Relaxed point defects in Sr5CaFe4O12 (Amm2)

Each is one defect in a periodic cell, named by the atoms that it adds and removes. Nearby atoms may have rearranged, and its site needn't be the most stable one. Unless it was free, the lattice is the bulk crystal's, which may come from another functional.

One interstitial O atom (Ca2Fe8O25Sr10, net moment 0.7 μB), relaxed in r2SCAN+U with the lattice free:
45
Lattice="0.0081 2.745 -9.967 5.4891 2.7576 9.966 5.4857 -2.7381 -9.9696" pbc="T T T"
Ca 5.506 0.112 -16.346
O 5.455 -0.018 -14.008
Fe 5.491 -0.001 -12.089
O 6.837 1.339 -11.792
O 4.132 1.365 -11.619
Sr 8.236 0.092 -9.991
Sr 5.59 2.746 -9.975
Sr 10.904 2.758 -9.981
O 8.265 2.703 -9.832
O 6.834 -1.345 -8.339
O 1.37 1.353 -8.313
O 4.157 1.376 -8.235
O 4.205 -1.286 -8.142
O 6.781 1.314 -8.075
O 9.637 1.452 -7.981
Fe 2.747 2.757 -7.95
Fe 8.247 2.761 -8.03
Fe 5.494 0.01 -7.88
Ca 5.608 2.839 -6.388
Sr 2.75 0.008 -6.343
Sr 8.233 -0.001 -6.323
O 8.182 2.808 -6.167
O 2.64 2.779 -6.083
O 5.52 -0.147 -6.016
O 5.517 2.708 -4.05
O 2.769 0 -3.915
O 8.241 0.042 -3.905
Sr 8.245 2.732 -3.659
Sr 5.511 0.006 -3.618
Sr 2.754 2.761 -3.644
Fe 5.504 2.743 -2.127
Fe 2.754 -0.003 -2.029
Fe 8.239 0.011 -1.959
O 6.833 1.422 -1.783
O 9.643 1.422 -1.793
O 4.171 4.073 -1.823
O 1.379 1.377 -1.675
O 4.137 1.387 -1.684
O 6.865 4.11 -1.706
Sr 8.243 2.668 -0.019
O 4.132 1.402 1.647
O 6.869 1.349 1.844
Fe 5.494 2.76 2.108
O 5.521 2.586 3.963
Sr 5.48 2.752 6.352
